Relaxed structures: CaSi on Cd2SeTe(001)

The contact is strained to fit the semiconductor's face, in one or more orientations, and the learned potential PET-MAD chose the terminations. DFT then relaxed each cell, with the semiconductor's middle held.

A periodic cell with two interfaces (Ca31Cd32Se21Si24Te17), relaxed in r2SCAN:
125
Lattice="9.0005 0 0 0 9.0015 0 1.9138 -0.4089 43.7562" pbc="T T T"
Cd 2.25 2.25 0
Cd 6.75 2.25 0
Cd 2.25 6.751 0
Cd 6.75 6.751 0
Te 4.5 2.25 1.693
Te 9 2.25 1.693
Te 4.5 6.751 1.693
Te 9 6.751 1.693
Cd 4.5 0 3.385
Cd 9 0 3.385
Cd 4.5 4.501 3.385
Cd 9 4.501 3.385
Se 2.25 0 4.854
Se 6.75 0 4.854
Se 2.25 4.501 4.854
Se 6.75 4.501 4.854
Cd 2.25 2.25 6.324
Cd 6.75 2.25 6.324
Cd 2.25 6.751 6.324
Cd 6.75 6.751 6.324
Te 9.019 2.174 8.017
Te 4.476 2.123 8.107
Te 4.51 6.566 8.061
Te 8.991 6.815 8.058
Cd 5.735 8.829 9.434
Cd 8.734 4.387 9.667
Cd 4.941 4.217 9.932
Cd 8.281 0.242 10.124
Ca 2.173 7.031 10.278
Se 6.901 3.163 11.503
Se 1.449 0.405 11.754
Se 4.294 6.015 11.821
Se 0.571 5.386 11.963
Se 6.423 8.439 12.767
Ca 6.666 5.491 13.399
Ca 9.386 2.621 13.464
Ca 9.01 7.827 13.742
Ca 3.549 8.446 13.694
Ca 5.819 1.971 13.811
Ca 2.768 4.847 13.818
Si 3.124 2.158 15.009
Si 6.204 8.181 15.177
Si 9.095 5.154 15.29
Si 7.806 0.817 15.823
Si 4.72 3.79 15.833
Si 1.767 6.76 15.858
Ca 1.513 0.519 16.979
Ca 7.458 3.53 17.005
Ca 4.501 6.495 16.975
Ca 4.997 1.065 17.128
Ca 2 4.014 17.156
Ca 8.044 7.042 17.186
Si 7.75 0.781 18.274
Si 4.736 3.777 18.299
Si 1.781 6.788 18.3
Si 9.349 2.374 19.118
Si 6.33 5.372 19.123
Si 3.37 8.379 19.111
Ca 3.064 2.09 20.266
Ca 9.056 5.095 20.273
Ca 6.085 8.098 20.257
Ca 6.594 2.624 20.389
Ca 3.58 5.614 20.401
Ca 9.601 8.616 20.402
Si 9.307 2.334 21.546
Si 6.304 5.343 21.546
Si 3.321 8.329 21.543
Si 4.92 0.938 22.319
Si 1.902 3.932 22.362
Si 7.894 6.936 22.389
Ca 4.63 3.672 23.501
Ca 7.646 0.677 23.568
Ca 1.603 6.63 23.59
Ca 2.163 1.174 23.663
Ca 8.144 4.203 23.716
Ca 5.178 7.173 23.687
Si 4.954 0.953 24.736
Si 1.864 3.869 24.821
Si 7.868 6.943 24.87
Si 6.468 2.583 25.519
Si 9.485 8.507 25.502
Si 3.428 5.439 25.624
Ca 3.398 8.246 26.615
Ca 3.854 2.713 26.867
Ca 8.935 2.088 27.085
Ca 6.247 5.287 27.197
Cd 2.813 5.334 28.195
Ca 9.53 7.779 28.296
Se 2.227 1.089 28.51
Te 9.033 4.802 29.003
Se 4.596 7.323 29.003
Se 4.815 3.736 29.418
Se 7.58 -0.021 29.85
Ca 4.52 0.975 30.349
Cd 4.249 5.716 31.14
Cd 8.352 6.606 31.174
Cd 8.692 1.511 31.625
Te 2.201 1.827 32.648
Te 1.865 6.366 32.633
Te 6.239 1.94 32.902
Te 6.285 6.328 32.99
Cd 1.893 4.081 34.351
Cd 1.964 8.623 34.411
Cd 6.404 -0.292 34.556
Cd 6.404 4.074 34.675
Se 8.713 8.591 35.936
Se 4.072 4.103 35.987
Se 8.726 4.086 35.969
Se 4.14 8.591 35.995
Cd 4.164 1.842 37.432
Cd 8.664 1.842 37.432
Cd 4.164 6.342 37.432
Cd 8.664 6.342 37.432
Te 1.914 1.842 39.125
Te 6.414 1.842 39.125
Te 1.914 6.342 39.125
Te 6.414 6.342 39.125
Cd 1.914 4.092 40.817
Cd 6.414 4.092 40.817
Cd 1.914 8.593 40.817
Cd 6.414 8.593 40.817
Se 4.164 4.092 42.286
Se 8.664 4.092 42.286
Se 4.164 8.593 42.286
Se 8.664 8.593 42.286
